Relaxed structures from a DFT study of Zr on Au's site in Au (Fm-3m)

They can include metastable forms and reference structures, such as a clean host or a free molecule. Learned potentials proposed many of the starting structures, and made any amorphous part.

A periodic cell (Au215Zr), relaxed in r2SCAN:
216
Lattice="0 12.3734 12.3734 12.3734 0 12.3734 12.3734 12.3734 0" pbc="T T T"
Zr 0 0 0
Au 2.056 2.056 0
Au 4.131 4.131 0
Au 6.187 6.187 0
Au 8.242 8.242 0
Au 10.317 10.317 0
Au 2.056 0 2.056
Au 0 2.056 2.056
Au 4.13 2.068 2.068
Au 2.068 4.13 2.068
Au 6.19 4.126 2.063
Au 4.126 6.19 2.063
Au 8.247 6.184 2.063
Au 6.184 8.247 2.063
Au 10.306 8.244 2.068
Au 8.244 10.306 2.068
Au 12.373 10.317 2.056
Au 10.317 12.373 2.056
Au 4.131 0 4.131
Au 2.068 2.068 4.13
Au 6.19 2.063 4.126
Au 0 4.131 4.131
Au 4.128 4.128 4.128
Au 2.063 6.19 4.126
Au 6.187 6.187 4.125
Au 10.31 6.184 4.126
Au 8.245 8.245 4.128
Au 12.373 8.242 4.131
Au 6.184 10.31 4.126
Au 10.306 10.306 4.13
Au 8.242 12.373 4.131
Au 12.373 12.373 4.144
Au 6.187 0 6.187
Au 4.126 2.063 6.19
Au 8.247 2.063 6.184
Au 2.063 4.126 6.19
Au 6.187 4.125 6.187
Au 10.31 4.126 6.184
Au 0 6.187 6.187
Au 4.125 6.187 6.187
Au 8.248 6.187 6.187
Au 12.373 6.187 6.187
Au 2.063 8.247 6.184
Au 6.187 8.248 6.187
Au 10.31 8.247 6.19
Au 14.437 8.247 6.19
Au 4.126 10.31 6.184
Au 8.247 10.31 6.19
Au 12.373 10.308 6.188
Au 16.5 10.31 6.19
Au 6.187 12.373 6.187
Au 10.308 12.373 6.188
Au 14.438 12.373 6.188
Au 8.247 14.437 6.19
Au 12.373 14.438 6.188
Au 10.31 16.5 6.19
Au 8.242 0 8.242
Au 6.184 2.063 8.247
Au 10.306 2.068 8.244
Au 8.245 4.128 8.245
Au 12.373 4.131 8.242
Au 2.063 6.184 8.247
Au 6.187 6.187 8.248
Au 10.31 6.19 8.247
Au 14.437 6.19 8.247
Au 0 8.242 8.242
Au 4.128 8.245 8.245
Au 8.25 8.25 8.25
Au 16.497 8.25 8.25
Au 2.068 10.306 8.244
Au 6.19 10.31 8.247
Au 18.557 10.31 8.247
Au 4.131 12.373 8.242
Au 12.373 12.373 8.247
Au 6.19 14.437 8.247
Au 8.25 16.497 8.25
Au 16.497 16.497 8.25
Au 10.31 18.557 8.247
Au 12.373 8.251 8.251
Au 10.313 10.313 8.251
Au 14.434 10.313 8.251
Au 8.251 12.373 8.251
Au 16.496 12.373 8.251
Au 10.313 14.434 8.251
Au 14.434 14.434 8.251
Au 12.373 16.496 8.251
Au 10.317 0 10.317
Au 8.244 2.068 10.306
Au 12.373 2.056 10.317
Au 6.184 4.126 10.31
Au 10.306 4.13 10.306
Au 4.126 6.184 10.31
Au 8.247 6.19 10.31
Au 12.373 6.188 10.308
Au 16.5 6.19 10.31
Au 2.068 8.244 10.306
Au 6.19 8.247 10.31
Au 18.557 8.247 10.31
Au 10.313 8.251 10.313
Au 14.434 8.251 10.313
Au 0 10.317 10.317
Au 4.13 10.306 10.306
Au 8.251 10.313 10.313
Au 12.373 10.312 10.312
Au 16.496 10.313 10.313
Au 2.056 12.373 10.317
Au 6.188 12.373 10.308
Au 10.312 12.373 10.312
Au 14.435 12.373 10.312
Au 18.559 12.373 10.308
Au 8.251 14.434 10.313
Au 12.373 14.435 10.312
Au 16.496 14.434 10.313
Au 6.19 16.5 10.31
Au 10.313 16.496 10.313
Au 14.434 16.496 10.313
Au 8.247 18.557 10.31
Au 12.373 18.559 10.308
Au 10.317 2.056 12.373
Au 8.242 4.131 12.373
Au 12.373 4.144 12.373
Au 6.187 6.187 12.373
Au 10.308 6.188 12.373
Au 14.438 6.188 12.373
Au 4.131 8.242 12.373
Au 12.373 8.247 12.373
Au 8.251 8.251 12.373
Au 16.496 8.251 12.373
Au 2.056 10.317 12.373
Au 6.188 10.308 12.373
Au 10.312 10.312 12.373
Au 14.435 10.312 12.373
Au 18.559 10.308 12.373
Au 4.144 12.373 12.373
Au 8.247 12.373 12.373
Au 12.373 12.373 12.373
Au 16.5 12.373 12.373
Au 20.603 12.373 12.373
Au 6.188 14.438 12.373
Au 10.312 14.435 12.373
Au 14.435 14.435 12.373
Au 18.559 14.438 12.373
Au 8.251 16.496 12.373
Au 12.373 16.5 12.373
Au 16.496 16.496 12.373
Au 10.308 18.559 12.373
Au 14.438 18.559 12.373
Au 12.373 20.603 12.373
Au 8.247 6.19 14.437
Au 12.373 6.188 14.438
Au 6.19 8.247 14.437
Au 10.313 8.251 14.434
Au 14.434 8.251 14.434
Au 8.251 10.313 14.434
Au 12.373 10.312 14.435
Au 16.496 10.313 14.434
Au 6.188 12.373 14.438
Au 10.312 12.373 14.435
Au 14.435 12.373 14.435
Au 18.559 12.373 14.438
Au 8.251 14.434 14.434
Au 12.373 14.435 14.435
Au 16.496 14.434 14.434
Au 20.617 14.441 14.441
Au 10.313 16.496 14.434
Au 14.434 16.496 14.434
Au 18.557 16.5 14.437
Au 22.679 16.503 14.441
Au 12.373 18.559 14.438
Au 16.5 18.557 14.437
Au 14.441 20.617 14.441
Au 16.503 22.679 14.441
Au 10.31 6.19 16.5
Au 8.25 8.25 16.497
Au 16.497 8.25 16.497
Au 12.373 8.251 16.496
Au 6.19 10.31 16.5
Au 10.313 10.313 16.496
Au 14.434 10.313 16.496
Au 8.251 12.373 16.496
Au 12.373 12.373 16.5
Au 16.496 12.373 16.496
Au 10.313 14.434 16.496
Au 14.434 14.434 16.496
Au 18.557 14.437 16.5
Au 22.679 14.441 16.503
Au 8.25 16.497 16.497
Au 12.373 16.496 16.496
Au 16.497 16.497 16.497
Au 20.619 16.502 16.502
Au 14.437 18.557 16.5
Au 18.56 18.56 16.499
Au 16.502 20.619 16.502
Au 14.441 22.679 16.503
Au 10.31 8.247 18.557
Au 8.247 10.31 18.557
Au 12.373 10.308 18.559
Au 10.308 12.373 18.559
Au 14.438 12.373 18.559
Au 12.373 14.438 18.559
Au 16.5 14.437 18.557
Au 14.437 16.5 18.557
Au 18.56 16.499 18.56
Au 16.499 18.56 18.56
Au 20.622 18.56 18.56
Au 18.56 20.622 18.56
Au 12.373 12.373 20.603
Au 14.441 14.441 20.617
Au 16.502 16.502 20.619
Au 18.56 18.56 20.622
Au 20.619 20.619 20.619
Au 22.679 22.679 20.617
Au 16.503 14.441 22.679
Au 14.441 16.503 22.679
Au 22.679 20.617 22.679
Au 20.617 22.679 22.679
